Relaxed surfaces of MgNi3Rh3P4 (P-6m2)

Miller indices refer to the conventional cell with roughly a = 6.8 Å, c = 3.4 Å. A slab's termination, or an adsorbate's site, needn't be the most stable one. Unless it was free, the lattice is the bulk crystal's, which may come from another functional.

A (20-21) slab (5 Mg, 15 Ni, 20 P and 15 Rh atoms), relaxed in PBEsol with the first 18 atoms held:
55
Lattice="6.8176 0 0 3.4088 9.0663 0 0 0 24.5495" pbc="T T F"
Rh 1.405 0.576 10.288
Rh 5.413 0.576 10.288
P 4.967 7.222 10.466
P 8.668 7.222 10.466
P 6.818 2.524 10.659
P 3.409 3.94 11.651
Ni 3.409 1.549 11.795
Ni 4.852 5.788 12.138
Ni 8.783 5.788 12.138
Rh 3.409 8.057 12.135
Mg 6.818 7.832 12.397
Rh 1.405 3.186 12.529
Rh 5.413 3.186 12.529
P 1.558 0.767 12.707
P 5.259 0.767 12.707
P 6.818 5.135 12.899
P 3.409 6.55 13.891
Ni 3.409 4.159 14.036
P 6.818 7.766 7.305
Ni 6.818 5.49 7.568
Rh 3.409 2.9 7.711
Ni 2.114 0.474 7.752
Ni 4.704 0.474 7.752
Mg 6.818 2.633 7.846
P 1.928 4.639 8.09
P 4.889 4.639 8.09
Rh 4.792 7.029 8.15
Rh 8.843 7.029 8.15
P 3.409 8.991 8.27
P 3.409 1.36 9.349
Ni 6.818 8.006 9.623
Ni 1.96 3.204 9.884
Ni 4.858 3.204 9.884
Rh 3.409 5.461 9.929
Mg 6.818 5.193 10.135
Rh 6.818 1.633 14.382
Ni 4.823 8.408 14.366
Ni 8.812 8.408 14.366
Mg 3.409 1.354 14.655
Rh 5.409 5.822 14.721
Rh 8.226 5.822 14.721
P 1.539 3.397 14.999
P 5.279 3.397 14.999
P 6.818 7.712 15.155
P 6.818 0.135 16.221
Ni 3.409 6.754 16.293
Ni 1.522 1.839 16.538
Ni 5.295 1.839 16.538
Rh 6.818 4.31 16.579
Mg 3.409 3.939 16.923
Rh 5.442 8.321 16.927
Rh 8.193 8.321 16.927
P 5.3 6.005 17.163
P 8.335 6.005 17.163
P 3.409 1.155 17.418

A (10-11) slab (4 Mg, 12 Ni, 16 P and 12 Rh atoms), relaxed in PBEsol with the first 16 atoms held:
44
Lattice="6.8176 0 0 3.4088 6.8333 0 0 0 25.9933" pbc="T T F"
P 3.409 1.763 11.307
P 4.967 5.253 11.265
P 8.668 5.253 11.265
Rh 1.405 0.764 11.89
Rh 5.413 0.764 11.89
Ni 1.965 3.349 12.374
Ni 4.852 3.349 12.374
P 6.818 2.483 12.879
Rh 3.409 5.494 13.115
Mg 6.818 5.196 13.289
Ni 3.409 1.189 13.633
P 1.558 0.152 14.237
P 5.259 0.152 14.237
P 3.409 3.495 14.28
Rh 1.405 2.496 14.862
Rh 5.413 2.496 14.862
Rh 3.409 2.07 7.379
Mg 6.818 1.837 7.58
Ni 6.818 4.551 7.991
P 1.934 3.603 8.194
P 4.884 3.603 8.194
P 6.818 6.818 8.33
Rh 4.797 5.88 8.944
Rh 8.838 5.88 8.944
Ni 1.963 1.615 9.433
Ni 4.855 1.615 9.433
P 6.818 0.699 9.917
Rh 3.409 3.784 10.181
Mg 6.818 3.441 10.34
Ni 6.818 6.311 10.659
Ni 4.825 5.079 15.376
Ni 8.81 5.079 15.376
P 6.818 4.14 15.9
Rh 6.818 0.487 16.106
Mg 3.409 0.161 16.186
Ni 3.409 2.969 16.581
P 1.588 1.847 17.309
P 5.229 1.847 17.309
P 3.409 5.19 17.324
Rh 5.438 4.075 17.779
Rh 8.198 4.075 17.779
Ni 4.988 6.622 17.983
Ni 8.648 6.622 17.983
P 6.818 5.749 18.687

A (11-22) slab (7 Mg, 21 Ni, 28 P and 21 Rh atoms), relaxed in PBEsol:
77
Lattice="7.6363 0 0 0 11.8084 0 0 0 25.3593" pbc="T T F"
P 7.225 4.804 7.367
Rh 3.408 9.043 7.389
Ni 7.225 6.949 7.54
P 5.421 8.107 8.014
P 1.567 7.844 8.086
Rh 1.672 5.501 8.185
Mg 1.671 11.719 8.264
Ni 5.621 3.81 8.387
Rh 0.433 3.064 8.715
P 4.124 10.705 8.705
P 3.782 4.861 8.82
Ni 4.097 1.024 9.032
Ni 3.61 7.074 9.016
Rh 7.422 9.025 9.031
P 6.143 1.956 9.5
P 2.34 2.15 9.545
Rh 6.2 11.441 9.589
Mg 6.114 6.004 9.664
Ni 2.351 9.522 9.666
P 1.006 4.795 10.285
Ni 1.116 7.056 10.282
Rh 4.936 9.035 10.306
P 0.648 10.73 10.443
Ni 0.541 1.151 10.476
Rh 4.27 3.162 10.452
Ni 6.906 3.591 11.089
P 6.969 8.067 11.145
Rh 3.128 5.56 11.178
P 3.126 7.876 11.17
Mg 3.056 11.802 11.203
Ni 5.625 1.18 11.717
Rh 1.841 3.124 11.792
P 5.548 10.775 11.795
P 5.276 4.818 11.97
Ni 5.228 7.027 12.049
Rh 1.315 9.07 12.072
P 0.056 1.987 12.68
P 3.874 2.163 12.68
Mg 0.056 5.845 12.68
Ni 3.874 9.587 12.68
Rh 0.056 11.499 12.68
Ni 2.521 7.027 13.31
Rh 6.434 9.07 13.287
P 2.473 4.818 13.389
Ni 2.123 1.18 13.642
Rh 5.908 3.124 13.567
P 2.201 10.775 13.564
Rh 4.62 5.56 14.182
P 4.622 7.876 14.189
P 0.78 8.067 14.214
Mg 4.692 11.802 14.157
Ni 0.843 3.591 14.27
Ni 7.207 1.151 14.883
Rh 3.478 3.162 14.907
P 7.101 10.73 14.917
P 6.743 4.795 15.074
Ni 6.633 7.056 15.077
Rh 2.813 9.035 15.053
Mg 1.635 6.004 15.695
Ni 5.398 9.522 15.693
P 5.409 2.15 15.814
Rh 1.548 11.441 15.77
P 1.606 1.956 15.859
Ni 3.652 1.024 16.327
Ni 4.138 7.074 16.344
Rh 0.327 9.025 16.328
P 3.966 4.861 16.539
Rh 7.316 3.064 16.644
P 3.625 10.705 16.655
Ni 2.128 3.81 16.972
Mg 6.078 11.719 17.095
Rh 6.077 5.501 17.174
P 6.182 7.844 17.273
P 2.328 8.107 17.345
Ni 0.524 6.949 17.819
P 0.524 4.804 17.992
Rh 4.341 9.043 17.971

A (11-21) slab (5 Mg, 15 Ni, 20 P and 15 Rh atoms), relaxed in PBEsol with the first 22 atoms held:
55
Lattice="7.6363 0 0 -1.4935 7.4889 0 0 0 25.6342" pbc="T T F"
Rh 0.056 4.996 10.775
Ni 5.629 3.284 10.987
P 2.222 6.079 10.987
Rh 4.354 0.926 11.2
Ni 6.918 0.913 12.013
P -0.56 6.942 12.094
Rh 1.845 1.704 12.198
P 0.056 3.172 12.198
Mg 4.649 5.668 12.198
P 3.874 3.039 12.302
Ni 2.12 4.373 12.383
Rh 1.606 6.885 13.196
P 5.265 0.479 13.409
Ni -0.458 5.174 13.409
Rh 5.904 2.815 13.621
Ni 0.831 2.802 14.434
P 2.483 1.343 14.516
Mg 0.056 0.069 14.619
Rh 3.395 3.594 14.619
P 1.606 5.061 14.619
P 5.424 4.928 14.723
Ni 3.67 6.263 14.805
P 4.062 3.169 7.19
Mg 1.476 1.915 7.436
Rh 4.953 5.394 7.426
P 3.105 6.764 7.425
Ni 2.461 4.597 7.47
P -0.86 6.83 7.458
Ni 6.437 0.496 7.681
Rh 6.189 3.101 8.326
Ni 4.121 1.339 8.459
P 0.614 4.189 8.51
Rh 1.153 6.556 8.637
P 5.563 5.046 9.636
Ni 3.82 6.484 9.598
P 6.117 1.3 9.74
P 2.337 1.127 9.842
Mg 3.131 3.723 9.791
Rh -1.247 7.285 9.844
Ni 0.545 2.467 9.965
Rh 4.671 1.287 15.542
P 6.811 2.351 15.828
Ni 1.082 7.087 15.819
Rh -0.191 4.729 15.973
Ni 2.322 4.596 16.893
Rh 4.91 5.401 16.974
Ni 6.657 0.533 17.084
P 4.005 3.207 17.051
P 3.144 6.905 17.081
P -0.761 6.723 17.23
Mg 1.528 1.861 17.459
Rh 6.211 3.09 17.83
Ni 4.184 1.309 18.061
P 0.511 4.324 18.24
Rh 1.205 6.548 18.282
